Relaxed structures from a DFT study of Cl2 adsorbed on bare monoclinic HfO2(-111)

They can include metastable forms and reference structures, such as a clean host or a free molecule. Learned potentials proposed many of the starting structures, and made any amorphous part.

A slab (Cl2Hf36O72), relaxed in r2SCAN+rVV10 with the first 36 atoms held:
110
Lattice="11.8704 0 0 -4.9449 11.0328 0 0 0 26" pbc="T T F"
O 7.925 3.174 5
O 2.319 6.852 5
O -3.286 10.529 5
O 10.59 0.415 5.448
O 4.985 4.093 5.448
O -0.62 7.771 5.448
O 4.385 0.5 5.553
O -1.22 4.177 5.553
O 5.045 7.855 5.553
O 8.164 0.628 5.949
Hf 9.442 2.306 5.904
O 2.559 4.306 5.949
Hf 3.837 5.984 5.904
O -3.046 7.983 5.949
Hf -1.768 9.662 5.904
O 1.771 1.988 6.135
O 8.036 5.665 6.135
O 2.431 9.343 6.135
Hf 3.791 2.556 6.16
Hf -1.815 6.234 6.16
Hf 4.451 9.911 6.16
Hf 6.25 0.095 6.445
Hf 0.579 0.316 6.425
Hf 0.645 3.773 6.445
Hf 6.844 3.994 6.425
Hf 6.91 7.45 6.445
Hf 1.239 7.671 6.425
O 5.826 2.099 6.943
O 0.221 5.776 6.943
O 6.486 9.454 6.943
O -0.571 2.208 7.154
O 5.695 5.886 7.154
O 0.089 9.564 7.154
O 8.513 3.061 7.492
O 2.908 6.738 7.492
O -2.697 10.416 7.492
O 3.734 2.895 8.127
O -1.869 6.566 8.132
O 4.398 10.252 8.132
O 6.636 0.177 8.496
O 1.028 3.86 8.496
O 7.299 7.534 8.497
O 0.226 0.262 8.733
O 6.491 3.942 8.732
O 0.888 7.62 8.733
Hf 5.486 2.025 9.034
Hf -0.119 5.7 9.032
Hf 6.147 9.378 9.031
O 4.216 0.429 9.202
O -1.39 4.107 9.208
O 4.875 7.787 9.187
Hf -0.285 2.239 9.274
Hf 5.979 5.916 9.275
Hf 0.374 9.594 9.274
Hf 8.537 3.53 9.504
Hf 2.936 7.221 9.498
Hf -2.671 10.894 9.499
O 9.648 1.667 9.581
O 4.039 5.353 9.58
O -1.57 9.024 9.569
Hf 8.37 0.08 9.745
Hf 2.766 3.757 9.739
Hf -2.837 7.432 9.741
O 1.76 1.839 10.044
O 8.032 5.507 10.05
O 2.426 9.199 10.048
O 7.222 1.919 10.265
O 1.616 5.599 10.277
O -3.989 9.274 10.279
O 4.496 2.887 10.628
O -1.083 6.57 10.645
O 5.178 10.231 10.645
O -0.257 2.719 11.287
O 6.013 6.42 11.277
O 0.391 10.044 11.286
O 8.837 3.548 11.641
O 3.22 7.251 11.616
O -2.384 10.923 11.618
O 8.046 0.017 11.843
O 2.427 3.684 11.834
O -3.175 7.358 11.829
Hf 7.596 2.011 12.344
Hf 7.677 5.46 12.34
Hf 2.012 5.692 12.327
Hf -3.594 9.358 12.33
Hf 1.413 1.784 12.352
Hf 2.069 9.146 12.353
O 6.455 3.805 12.543
O 0.225 0.109 12.642
Hf 4.454 3.222 12.604
Hf -1.14 6.91 12.614
Hf 5.141 10.552 12.613
O 5.663 1.471 12.729
O 0.886 7.474 12.66
O 0.096 5.16 12.826
O 6.366 8.822 12.845
Hf -1.166 3.498 12.87
Hf 5.077 7.141 12.872
Hf -0.532 10.834 12.865
O 3.868 5.29 13.224
O -1.736 8.954 13.227
O 9.532 1.575 13.253
O 3.263 1.68 13.335
O -2.33 5.371 13.321
O 3.934 9.031 13.327
O 0.34 2.615 13.778
O 6.594 6.262 13.771
O 0.997 9.988 13.774
Cl 7.897 2.154 14.97
Cl 6.158 2.772 15.895

A slab (Cl2Hf36O72), relaxed in r2SCAN+rVV10 with the first 36 atoms held:
110
Lattice="11.8704 0 0 -4.9449 11.0328 0 0 0 26" pbc="T T F"
O 7.925 3.174 5
O 2.319 6.852 5
O -3.286 10.529 5
O 10.59 0.415 5.448
O 4.985 4.093 5.448
O -0.62 7.771 5.448
O 4.385 0.5 5.553
O -1.22 4.177 5.553
O 5.045 7.855 5.553
O 8.164 0.628 5.949
Hf 9.442 2.306 5.904
O 2.559 4.306 5.949
Hf 3.837 5.984 5.904
O -3.046 7.983 5.949
Hf -1.768 9.662 5.904
O 1.771 1.988 6.135
O 8.036 5.665 6.135
O 2.431 9.343 6.135
Hf 3.791 2.556 6.16
Hf -1.815 6.234 6.16
Hf 4.451 9.911 6.16
Hf 6.25 0.095 6.445
Hf 0.579 0.316 6.425
Hf 0.645 3.773 6.445
Hf 6.844 3.994 6.425
Hf 6.91 7.45 6.445
Hf 1.239 7.671 6.425
O 5.826 2.099 6.943
O 0.221 5.776 6.943
O 6.486 9.454 6.943
O -0.571 2.208 7.154
O 5.695 5.886 7.154
O 0.089 9.564 7.154
O 8.513 3.061 7.492
O 2.908 6.738 7.492
O -2.697 10.416 7.492
O 3.737 2.889 8.132
O -1.867 6.575 8.132
O 4.394 10.25 8.127
O 6.634 0.182 8.496
O 1.034 3.857 8.497
O 7.297 7.532 8.496
O 0.226 0.264 8.732
O 6.493 3.942 8.733
O 0.886 7.618 8.733
Hf 5.486 2.023 9.033
Hf -0.118 5.7 9.031
Hf 6.146 9.38 9.034
O 4.214 0.43 9.207
O -1.391 4.109 9.186
O 4.876 7.784 9.201
Hf -0.286 2.238 9.274
Hf 5.979 5.917 9.274
Hf 0.375 9.595 9.275
Hf 8.541 3.544 9.498
Hf 2.934 7.217 9.499
Hf -2.673 10.886 9.504
O 9.644 1.675 9.581
O 4.035 5.347 9.57
O -1.562 9.023 9.581
Hf 8.371 0.079 9.739
Hf 2.768 3.755 9.741
Hf -2.84 7.435 9.745
O 1.767 1.83 10.049
O 8.031 5.522 10.048
O 2.42 9.194 10.043
O 7.222 1.922 10.277
O 1.616 5.597 10.278
O -3.989 9.274 10.266
O 4.522 2.892 10.645
O -1.088 6.553 10.645
O 5.156 10.241 10.629
O -0.251 2.746 11.276
O 5.998 6.37 11.285
O 0.404 10.077 11.286
O 8.826 3.574 11.616
O 3.222 7.246 11.618
O -2.373 10.904 11.641
O 8.033 0.007 11.834
O 2.43 3.682 11.829
O -3.164 7.372 11.843
Hf 1.412 1.783 12.339
Hf 7.618 2.015 12.327
Hf 2.012 5.681 12.329
Hf -3.614 9.366 12.344
Hf 7.675 5.469 12.353
Hf 2.073 9.14 12.352
O 0.189 0.129 12.537
Hf 4.465 3.233 12.614
Hf -1.124 6.875 12.613
O 0.886 7.465 12.64
Hf 5.115 10.578 12.604
O 6.492 3.797 12.658
O 6.325 8.828 12.737
O 5.702 1.483 12.828
O 0.102 5.145 12.847
Hf -1.187 3.464 12.871
Hf 5.074 7.157 12.866
Hf -0.505 10.855 12.87
O 9.473 1.612 13.224
O 3.87 5.277 13.226
O 3.275 1.694 13.32
O -2.331 5.354 13.327
O -1.677 8.93 13.252
O 3.923 9.036 13.335
O 0.329 2.583 13.77
O 6.603 6.31 13.774
O 1 9.971 13.778
Cl -3.296 9.536 14.967
Cl 6.847 10.18 15.898

A slab (Cl2Hf36O72), relaxed in r2SCAN+rVV10 with the first 36 atoms held:
110
Lattice="11.8704 0 0 -4.9449 11.0328 0 0 0 26" pbc="T T F"
O 7.925 3.174 5
O 2.319 6.852 5
O -3.286 10.529 5
O 10.59 0.415 5.448
O 4.985 4.093 5.448
O -0.62 7.771 5.448
O 4.385 0.5 5.553
O -1.22 4.177 5.553
O 5.045 7.855 5.553
O 8.164 0.628 5.949
Hf 9.442 2.306 5.904
O 2.559 4.306 5.949
Hf 3.837 5.984 5.904
O -3.046 7.983 5.949
Hf -1.768 9.662 5.904
O 1.771 1.988 6.135
O 8.036 5.665 6.135
O 2.431 9.343 6.135
Hf 3.791 2.556 6.16
Hf -1.815 6.234 6.16
Hf 4.451 9.911 6.16
Hf 6.25 0.095 6.445
Hf 0.579 0.316 6.425
Hf 0.645 3.773 6.445
Hf 6.844 3.994 6.425
Hf 6.91 7.45 6.445
Hf 1.239 7.671 6.425
O 5.826 2.099 6.943
O 0.221 5.776 6.943
O 6.486 9.454 6.943
O -0.571 2.208 7.154
O 5.695 5.886 7.154
O 0.089 9.564 7.154
O 8.513 3.061 7.492
O 2.908 6.738 7.492
O -2.697 10.416 7.492
O 3.732 2.88 8.133
O -1.872 6.579 8.134
O 4.396 10.258 8.123
O 6.635 0.186 8.494
O 1.033 3.845 8.503
O 7.298 7.524 8.493
O 0.229 0.274 8.728
O 6.491 3.94 8.729
O 0.892 7.621 8.737
Hf 5.479 2.013 9.035
Hf -0.127 5.711 9.029
Hf 6.165 9.377 9.042
O 4.21 0.424 9.216
O -1.389 4.109 9.204
O 4.882 7.786 9.206
Hf -0.295 2.242 9.28
Hf 5.986 5.92 9.271
Hf 0.384 9.601 9.279
Hf 8.528 3.551 9.481
Hf 2.939 7.217 9.497
Hf -2.681 10.835 9.497
O 9.641 1.69 9.579
O 4.034 5.343 9.553
O -1.545 9.02 9.578
Hf 8.376 0.083 9.733
Hf 2.777 3.769 9.733
Hf -2.856 7.457 9.775
O 8.03 5.526 10.046
O 2.441 9.196 10.042
O 1.773 1.805 10.065
O 7.219 1.927 10.282
O 1.618 5.593 10.275
O -3.977 9.274 10.253
O 4.523 2.891 10.646
O -1.094 6.558 10.643
O 5.161 10.269 10.605
O -0.232 2.731 11.319
O 5.975 6.338 11.279
O 0.459 10.122 11.277
O 8.838 3.579 11.593
O 3.234 7.233 11.612
O -2.397 10.907 11.659
O 8.067 0.019 11.845
O 2.42 3.652 11.818
O -3.194 7.376 11.87
Hf 1.517 1.684 12.202
Hf 7.601 2.007 12.334
Hf 2.009 5.657 12.328
Hf 2.097 9.127 12.343
Hf 7.649 5.499 12.355
O 0.181 0.177 12.535
Hf -3.582 9.356 12.539
Hf 4.476 3.228 12.618
O 6.499 3.798 12.632
Hf -1.107 6.896 12.603
O 0.916 7.438 12.625
O 6.296 8.816 12.594
Hf 5.143 10.564 12.576
Hf -1.312 3.514 12.791
Hf 5.062 7.175 12.85
O 5.715 1.484 12.871
O 0.108 5.091 12.854
Hf -0.488 10.791 12.888
O -1.508 8.889 13.027
O 9.491 1.692 13.234
O 3.862 5.247 13.215
O 3.272 1.679 13.299
O -2.338 5.336 13.3
O 3.937 9.037 13.332
O 0.385 2.63 13.841
O 6.582 6.324 13.768
O 1.045 9.952 13.776
Cl -3.643 9.575 14.95
Cl 0.206 1.835 15.312

A slab (Cl2Hf36O72), relaxed in r2SCAN+rVV10 with the first 36 atoms held:
110
Lattice="11.8704 0 0 -4.9449 11.0328 0 0 0 26" pbc="T T F"
O 7.925 3.174 5
O 2.319 6.852 5
O -3.286 10.529 5
O 10.59 0.415 5.448
O 4.985 4.093 5.448
O -0.62 7.771 5.448
O 4.385 0.5 5.553
O -1.22 4.177 5.553
O 5.045 7.855 5.553
O 8.164 0.628 5.949
Hf 9.442 2.306 5.904
O 2.559 4.306 5.949
Hf 3.837 5.984 5.904
O -3.046 7.983 5.949
Hf -1.768 9.662 5.904
O 1.771 1.988 6.135
O 8.036 5.665 6.135
O 2.431 9.343 6.135
Hf 3.791 2.556 6.16
Hf -1.815 6.234 6.16
Hf 4.451 9.911 6.16
Hf 6.25 0.095 6.445
Hf 0.579 0.316 6.425
Hf 0.645 3.773 6.445
Hf 6.844 3.994 6.425
Hf 6.91 7.45 6.445
Hf 1.239 7.671 6.425
O 5.826 2.099 6.943
O 0.221 5.776 6.943
O 6.486 9.454 6.943
O -0.571 2.208 7.154
O 5.695 5.886 7.154
O 0.089 9.564 7.154
O 8.513 3.061 7.492
O 2.908 6.738 7.492
O -2.697 10.416 7.492
O 3.73 2.9 8.132
O -1.869 6.569 8.123
O 4.399 10.253 8.131
O 6.643 0.183 8.498
O 1.034 3.847 8.504
O 7.293 7.544 8.493
O 0.236 0.273 8.725
O 6.486 3.945 8.731
O 0.886 7.621 8.742
Hf 5.481 2.03 9.025
Hf -0.098 5.7 9.042
Hf 6.141 9.377 9.03
O 4.217 0.425 9.175
O -1.381 4.1 9.213
O 4.868 7.793 9.201
Hf -0.3 2.241 9.278
Hf 5.975 5.938 9.295
Hf 0.388 9.597 9.285
Hf 8.527 3.548 9.482
Hf 2.92 7.204 9.524
Hf -2.658 10.873 9.465
O 9.636 1.678 9.56
O 4.048 5.351 9.574
O -1.555 9.024 9.592
Hf 8.372 0.081 9.744
Hf -2.845 7.426 9.726
Hf 2.765 3.797 9.76
O 1.775 1.827 10.05
O 8.011 5.521 10.039
O 2.441 9.194 10.053
O 7.223 1.933 10.28
O 1.624 5.595 10.288
O -3.985 9.286 10.273
O 4.5 2.865 10.633
O -1.148 6.517 10.608
O 5.213 10.281 10.635
O -0.259 2.635 11.341
O 6.009 6.467 11.298
O 0.448 10.147 11.275
O 8.88 3.567 11.583
O 3.231 7.236 11.64
O -2.376 10.939 11.588
O 8.066 0.029 11.836
O 2.385 3.665 11.85
O -3.172 7.377 11.826
Hf 1.546 1.704 12.187
Hf 7.628 2.002 12.331
O 0.798 7.494 12.345
Hf -3.596 9.365 12.327
Hf 7.622 5.517 12.359
Hf 2.094 9.107 12.357
Hf 2.037 5.696 12.479
Hf 4.507 3.206 12.591
O 6.532 3.787 12.569
Hf -1.141 6.911 12.56
Hf 5.17 10.612 12.598
O 0.274 0.179 12.714
Hf -1.296 3.537 12.788
O 0.051 5.133 12.76
O 6.384 8.862 12.837
O 5.756 1.466 12.907
Hf 5.015 7.164 12.937
Hf -0.485 10.809 12.884
O 4.076 5.158 12.978
O -1.725 8.976 13.197
O 3.284 1.642 13.296
O 9.522 1.68 13.25
O -2.359 5.348 13.3
O 3.989 9.118 13.257
O 6.59 6.311 13.798
O 0.994 9.903 13.78
O 0.438 2.65 13.899
Cl 2.615 6.89 14.678
Cl 1.362 3.672 14.873

A slab (Cl2Hf36O72), relaxed in r2SCAN+rVV10 with the first 36 atoms held:
110
Lattice="11.8704 0 0 -4.9449 11.0328 0 0 0 26" pbc="T T F"
O 7.925 3.174 5
O 2.319 6.852 5
O -3.286 10.529 5
O 10.59 0.415 5.448
O 4.985 4.093 5.448
O -0.62 7.771 5.448
O 4.385 0.5 5.553
O -1.22 4.177 5.553
O 5.045 7.855 5.553
O 8.164 0.628 5.949
Hf 9.442 2.306 5.904
O 2.559 4.306 5.949
Hf 3.837 5.984 5.904
O -3.046 7.983 5.949
Hf -1.768 9.662 5.904
O 1.771 1.988 6.135
O 8.036 5.665 6.135
O 2.431 9.343 6.135
Hf 3.791 2.556 6.16
Hf -1.815 6.234 6.16
Hf 4.451 9.911 6.16
Hf 6.25 0.095 6.445
Hf 0.579 0.316 6.425
Hf 0.645 3.773 6.445
Hf 6.844 3.994 6.425
Hf 6.91 7.45 6.445
Hf 1.239 7.671 6.425
O 5.826 2.099 6.943
O 0.221 5.776 6.943
O 6.486 9.454 6.943
O -0.571 2.208 7.154
O 5.695 5.886 7.154
O 0.089 9.564 7.154
O 8.513 3.061 7.492
O 2.908 6.738 7.492
O -2.697 10.416 7.492
O 3.736 2.892 8.123
O -1.866 6.576 8.131
O 4.39 10.255 8.132
O 6.639 0.169 8.504
O 1.028 3.866 8.493
O 7.303 7.538 8.498
O 0.22 0.267 8.732
O 6.491 3.943 8.743
O 0.896 7.628 8.725
Hf 5.507 2.022 9.042
Hf -0.124 5.7 9.03
Hf 6.141 9.385 9.025
O 4.224 0.422 9.213
O -1.398 4.115 9.2
O 4.877 7.78 9.174
Hf -0.29 2.26 9.294
Hf 5.993 5.92 9.285
Hf 0.36 9.597 9.278
Hf 8.525 3.526 9.524
Hf 2.947 7.196 9.465
Hf -2.684 10.903 9.482
O 9.653 1.673 9.575
O 4.05 5.346 9.593
O -1.574 9.033 9.561
Hf 2.76 3.749 9.727
Hf -2.839 7.436 9.744
Hf 8.37 0.12 9.76
O 1.746 1.844 10.039
O 2.435 9.182 10.05
O 8.046 5.517 10.053
O 7.229 1.917 10.288
O 1.62 5.609 10.272
O -3.988 9.288 10.28
O 4.456 2.838 10.608
O -1.053 6.603 10.635
O 5.16 10.22 10.633
O -0.256 2.79 11.298
O 6.054 6.47 11.275
O 0.402 9.992 11.341
O 8.836 3.558 11.64
O 3.229 7.261 11.588
O -2.33 10.922 11.583
O 2.433 3.699 11.826
O -3.144 7.384 11.836
O 3.045 11.02 11.85
Hf 2.206 9.059 12.187
O 6.402 3.817 12.343
Hf 2.009 5.687 12.327
Hf -3.582 9.357 12.331
Hf 1.357 1.839 12.359
Hf 7.698 5.429 12.357
Hf 7.642 2.019 12.479
O 0.266 0.11 12.568
Hf 4.464 3.233 12.561
Hf -1.095 6.934 12.598
Hf 5.167 10.561 12.591
O 0.934 7.534 12.713
O 5.657 1.455 12.763
O 0.119 5.185 12.838
Hf -0.636 10.892 12.788
Hf -1.251 3.486 12.936
Hf 5.12 7.131 12.884
O 6.416 8.822 12.908
O 9.681 1.48 12.979
O 3.88 5.299 13.197
O 3.246 1.67 13.3
O -2.277 5.439 13.257
O -1.689 9.034 13.25
O 3.944 8.997 13.296
O 0.324 2.633 13.798
O 6.599 6.226 13.781
O 1.095 10 13.899
Cl 8.216 3.213 14.677
Cl 2.019 11.017 14.88

A slab (Cl2Hf36O72), relaxed in r2SCAN+rVV10 with the first 36 atoms held:
110
Lattice="11.8704 0 0 -4.9449 11.0328 0 0 0 26" pbc="T T F"
O 7.925 3.174 5
O 2.319 6.852 5
O -3.286 10.529 5
O 10.59 0.415 5.448
O 4.985 4.093 5.448
O -0.62 7.771 5.448
O 4.385 0.5 5.553
O -1.22 4.177 5.553
O 5.045 7.855 5.553
O 8.164 0.628 5.949
Hf 9.442 2.306 5.904
O 2.559 4.306 5.949
Hf 3.837 5.984 5.904
O -3.046 7.983 5.949
Hf -1.768 9.662 5.904
O 1.771 1.988 6.135
O 8.036 5.665 6.135
O 2.431 9.343 6.135
Hf 3.791 2.556 6.16
Hf -1.815 6.234 6.16
Hf 4.451 9.911 6.16
Hf 6.25 0.095 6.445
Hf 0.579 0.316 6.425
Hf 0.645 3.773 6.445
Hf 6.844 3.994 6.425
Hf 6.91 7.45 6.445
Hf 1.239 7.671 6.425
O 5.826 2.099 6.943
O 0.221 5.776 6.943
O 6.486 9.454 6.943
O -0.571 2.208 7.154
O 5.695 5.886 7.154
O 0.089 9.564 7.154
O 8.513 3.061 7.492
O 2.908 6.738 7.492
O -2.697 10.416 7.492
O 3.733 2.905 8.135
O -1.868 6.58 8.123
O 4.396 10.24 8.129
O 6.638 0.187 8.493
O 1.038 3.854 8.501
O 7.293 7.533 8.501
O 0.235 0.27 8.731
O 6.495 3.952 8.732
O 0.879 7.618 8.734
Hf 5.477 2.032 9.026
Hf -0.104 5.697 9.041
Hf 6.148 9.379 9.031
O 4.211 0.434 9.177
O -1.386 4.1 9.172
O 4.878 7.785 9.237
Hf -0.28 2.243 9.274
Hf 5.961 5.931 9.305
Hf 0.385 9.601 9.28
Hf 8.548 3.52 9.463
Hf 2.909 7.204 9.503
Hf -2.668 10.904 9.503
O 9.643 1.674 9.564
O 4.038 5.353 9.57
O -1.551 9.027 9.605
Hf 8.365 0.077 9.737
Hf -2.829 7.451 9.72
Hf 2.757 3.776 9.774
O 8.03 5.507 10.044
O 2.43 9.191 10.034
O 1.77 1.844 10.061
O 7.224 1.932 10.272
O 1.623 5.601 10.289
O -3.983 9.281 10.275
O 4.522 2.891 10.639
O -1.158 6.494 10.617
O 5.196 10.279 10.62
O -0.255 2.723 11.287
O 0.444 10.182 11.26
O 6.027 6.354 11.36
O 8.847 3.589 11.582
O 3.269 7.25 11.62
O -2.392 10.922 11.619
O 8.041 0.018 11.819
O -3.185 7.347 11.823
O 2.414 3.702 11.871
Hf 7.786 5.379 12.185
O 0.806 7.519 12.249
Hf 7.632 2.006 12.325
Hf -3.606 9.345 12.338
Hf 1.436 1.786 12.352
Hf 2.05 9.146 12.357
Hf 2.03 5.713 12.453
Hf 4.51 3.218 12.601
Hf -1.13 6.928 12.571
Hf 5.149 10.603 12.582
O 0.243 0.096 12.69
O 6.556 3.819 12.679
O 6.331 8.774 12.749
O 5.747 1.479 12.867
Hf -1.153 3.486 12.884
O 0.103 5.203 12.884
Hf 4.929 7.195 12.862
Hf -0.528 10.845 12.853
O 4.105 5.193 13.025
O 9.496 1.632 13.203
O -1.71 8.955 13.179
O 3.291 1.675 13.311
O -2.344 5.345 13.291
O 3.96 9.109 13.256
O 0.353 2.616 13.778
O 0.952 9.921 13.769
O 6.685 6.298 13.915
Cl 2.559 6.902 14.645
Cl 7.563 7.25 14.99

A slab (Cl2Hf36O72), relaxed in r2SCAN+rVV10 with the first 36 atoms held:
110
Lattice="11.8704 0 0 -4.9449 11.0328 0 0 0 26" pbc="T T F"
O 7.925 3.174 5
O 2.319 6.852 5
O -3.286 10.529 5
O 10.59 0.415 5.448
O 4.985 4.093 5.448
O -0.62 7.771 5.448
O 4.385 0.5 5.553
O -1.22 4.177 5.553
O 5.045 7.855 5.553
O 8.164 0.628 5.949
Hf 9.442 2.306 5.904
O 2.559 4.306 5.949
Hf 3.837 5.984 5.904
O -3.046 7.983 5.949
Hf -1.768 9.662 5.904
O 1.771 1.988 6.135
O 8.036 5.665 6.135
O 2.431 9.343 6.135
Hf 3.791 2.556 6.16
Hf -1.815 6.234 6.16
Hf 4.451 9.911 6.16
Hf 6.25 0.095 6.445
Hf 0.579 0.316 6.425
Hf 0.645 3.773 6.445
Hf 6.844 3.994 6.425
Hf 6.91 7.45 6.445
Hf 1.239 7.671 6.425
O 5.826 2.099 6.943
O 0.221 5.776 6.943
O 6.486 9.454 6.943
O -0.571 2.208 7.154
O 5.695 5.886 7.154
O 0.089 9.564 7.154
O 8.513 3.061 7.492
O 2.908 6.738 7.492
O -2.697 10.416 7.492
O 3.738 2.905 8.121
O -1.866 6.57 8.129
O 4.395 10.267 8.133
O 6.643 0.178 8.499
O 1.029 3.857 8.499
O 7.301 7.542 8.494
O 0.23 0.276 8.733
O 6.483 3.941 8.733
O 0.894 7.626 8.732
Hf 5.501 2.019 9.04
Hf -0.117 5.702 9.029
Hf 6.139 9.388 9.025
O 4.216 0.423 9.163
O -1.392 4.109 9.217
O 4.871 7.789 9.166
Hf -0.303 2.259 9.301
Hf 5.99 5.926 9.28
Hf 0.38 9.601 9.274
Hf 8.514 3.529 9.502
Hf 2.939 7.231 9.501
Hf -2.662 10.878 9.467
O 9.651 1.678 9.584
O 4.055 5.351 9.608
O -1.564 9.027 9.576
Hf 2.778 3.774 9.717
Hf -2.843 7.431 9.739
Hf 8.363 0.101 9.771
O 1.76 1.831 10.045
O 8.034 5.515 10.034
O 2.43 9.203 10.056
O 7.229 1.924 10.284
O 1.62 5.605 10.271
O -3.983 9.287 10.27
O 4.445 2.812 10.616
O -1.071 6.579 10.632
O 5.173 10.234 10.638
O -0.216 2.754 11.35
O 6.051 6.516 11.259
O 0.414 10.106 11.28
O 8.872 3.575 11.618
O 3.229 7.253 11.613
O -2.351 10.95 11.586
O 2.428 3.678 11.817
O -3.169 7.376 11.819
O 8.022 0.032 11.868
Hf 1.523 1.714 12.19
O 6.408 3.848 12.237
Hf 2.002 5.677 12.324
Hf 2.101 9.152 12.344
Hf -3.577 9.363 12.32
Hf 7.635 2.042 12.448
Hf 7.657 5.471 12.353
O 0.281 0.142 12.598
Hf 4.476 3.257 12.569
Hf -1.111 6.935 12.591
O 0.901 7.468 12.634
Hf 5.169 10.58 12.597
O 5.708 1.533 12.886
Hf -1.334 3.516 12.86
O 0.111 5.107 12.869
Hf 5.08 7.177 12.856
O 6.412 8.842 12.887
Hf -0.489 10.851 12.881
O 9.709 1.526 13.016
O 3.876 5.282 13.193
O -2.298 5.429 13.237
O -1.709 8.984 13.199
O 3.26 1.681 13.298
O 3.952 9.036 13.31
O 6.557 6.241 13.766
O 1.013 9.969 13.773
O 0.416 2.622 13.878
Cl 8.156 3.231 14.64
Cl 0.303 1.715 15.289
